Relaxed surfaces of Y4GeN3 (P63/mmc)

Miller indices refer to the conventional cell with roughly a = 3.5 Å, c = 25.7 Å. A slab's termination, or an adsorbate's site, needn't be the most stable one. Unless it was free, the lattice is the bulk crystal's, which may come from another functional.

A (20-23) slab (14 Ge, 42 N and 56 Y atoms), relaxed in r2SCAN with the first 68 atoms held:
112
Lattice="3.4897 0 0 1.7449 52.0466 0 0 0 30.0311" pbc="T T F"
N 3.49 11.564 12.089
Y 1.745 28.772 12.064
N 3.49 34.666 12.084
N 1.745 40.508 12.094
Y 3.49 46.402 12.114
Ge 1.745 18.048 12.213
N 3.49 1.43 12.342
Y 3.49 25.883 12.576
Y 1.745 10.037 12.842
Y 3.49 15.629 12.808
Y 3.49 38.851 12.824
N 3.49 50.467 12.833
Y 1.745 33.259 12.858
Y 1.745 23.005 13.09
N 1.745 47.458 13.324
Ge 3.49 30.84 13.453
Y 1.745 2.485 13.552
N 3.49 8.379 13.572
N 1.745 14.222 13.582
Y 3.49 20.116 13.602
N 1.745 37.324 13.577
Ge 3.49 43.808 13.701
N 1.745 27.19 13.83
Y 1.745 51.643 14.064
Y 1.745 6.973 14.346
Y 3.49 12.564 14.312
N 3.49 24.181 14.321
Y 3.49 35.797 14.33
Y 1.745 41.389 14.296
Y 3.49 48.765 14.578
N 1.745 21.172 14.812
Ge 3.49 4.553 14.941
Y 3.49 28.245 15.04
N 1.745 11.037 15.065
N 1.745 34.14 15.06
N 3.49 39.982 15.07
Y 1.745 45.876 15.09
Ge 3.49 17.521 15.189
N 1.745 0.903 15.318
Y 1.745 25.356 15.552
Y 3.49 9.511 15.818
Y 1.745 15.102 15.784
Y 3.49 32.733 15.834
Y 1.745 38.324 15.8
N 1.745 49.941 15.809
Y 3.49 22.479 16.066
N 3.49 46.932 16.3
Ge 1.745 30.314 16.429
Y 3.49 1.959 16.528
N 1.745 7.853 16.548
N 3.49 13.695 16.558
Y 1.745 19.589 16.578
N 3.49 36.797 16.553
Ge 1.745 43.281 16.677
N 3.49 26.663 16.806
Y 3.49 51.116 17.04
Y 3.49 6.446 17.322
Y 1.745 12.038 17.288
N 1.745 23.654 17.297
Y 1.745 35.271 17.306
Y 3.49 40.862 17.272
Y 1.745 48.239 17.554
N 3.49 20.645 17.788
Ge 1.745 4.027 17.917
N 3.49 10.511 18.041
Y 1.745 27.719 18.016
N 3.49 33.613 18.036
N 1.745 39.455 18.046
Y 3.49 21.155 7.724
Y 1.745 42.294 8.347
Ge 3.49 44.759 8.394
N 1.745 22.026 8.812
Ge 3.49 18.52 9.092
N 3.49 41.012 9.19
Y 1.745 47.106 9.199
Y 1.745 16.189 9.854
Y 1.745 39.367 9.996
Y 3.49 23.472 10.211
Ge 1.745 44.418 10.43
N 3.49 48.02 10.394
Y 1.745 20.517 10.617
N 3.49 14.799 10.663
N 3.49 37.889 10.699
N 1.745 24.391 11.338
Y 3.49 42.014 11.332
Y 1.745 13.1 11.412
N 3.49 27.713 11.411
Y 1.745 36.281 11.415
Y 1.745 49.431 11.68
N 3.49 21.641 11.798
N 3.49 0.284 18.378
Y 3.49 24.85 18.497
Y 1.745 9.021 18.705
Y 3.49 37.843 18.715
Y 1.745 32.122 18.804
N 3.49 49.476 18.757
Y 1.745 21.895 18.913
N 3.49 7.421 19.45
N 1.745 36.252 19.421
Y 1.745 1.447 19.575
Ge 3.49 29.745 19.616
Ge 3.49 3.764 19.939
N 1.745 26.014 19.853
Y 1.745 50.517 19.879
Y 3.49 34.768 20.132
Y 1.745 6.077 20.248
N 3.49 23.133 20.183
N 1.745 33.17 20.936
Y 3.49 27.143 21.085
Y 1.745 24.127 21.296
Ge 1.745 29.477 21.645
Y 3.49 31.863 21.76

A (10-12) slab (8 Ge, 24 N and 32 Y atoms), relaxed in r2SCAN with the first 42 atoms held:
64
Lattice="3.4897 0 0 0 26.3286 0 0 0 31.9028" pbc="T T F"
Ge 1.745 17.549 12.029
Y 1.745 9.516 12.205
Y 0 15.1 12.487
N 0 7.82 12.84
Y 0 25.351 12.835
N 1.745 13.652 13.18
Y 1.745 22.449 13.185
Y 1.745 6.371 13.533
Y 0 19.536 13.533
Y 0 11.956 13.815
Ge 0 3.922 13.99
N 1.745 0.257 14.161
N 1.745 10.389 14.481
N 0 23.553 14.481
N 1.745 20.521 14.801
Ge 0 16.856 14.971
Y 0 8.822 15.146
Y 0 1.242 15.428
Y 1.745 14.407 15.428
N 1.745 7.126 15.781
Y 1.745 24.658 15.776
N 0 12.958 16.122
Y 0 21.755 16.127
Y 0 5.678 16.474
Y 1.745 18.842 16.474
Y 1.745 11.262 16.757
Ge 1.745 3.229 16.932
N 0 25.891 17.102
N 0 9.695 17.422
N 1.745 22.86 17.422
N 0 19.828 17.742
Ge 1.745 16.162 17.912
Y 1.745 8.128 18.088
Y 1.745 0.549 18.37
Y 0 13.713 18.37
N 0 6.432 18.723
Y 0 23.964 18.718
N 1.745 12.264 19.063
Y 1.745 21.061 19.068
Y 1.745 4.984 19.416
Y 0 10.568 19.698
Ge 0 2.535 19.873
Y 0 21.004 7.746
Ge 0 18.263 8.805
N 1.745 21.819 8.909
Y 1.745 15.885 9.556
N 0 14.438 10.29
Y 0 23.063 10.362
Y 1.745 20.105 10.554
Y 1.745 12.689 10.959
N 0 11.158 11.595
N 1.745 24.142 11.568
N 0 21.228 11.813
N 1.745 25.185 20.09
N 1.745 8.927 20.308
N 0 22.271 20.335
Y 0 7.395 20.944
Y 0 26.308 21.348
Y 1.745 23.35 21.541
N 1.745 5.646 21.612
Y 0 4.199 22.346
N 0 24.594 22.994
Ge 1.745 1.821 23.097
Y 1.745 25.409 24.157
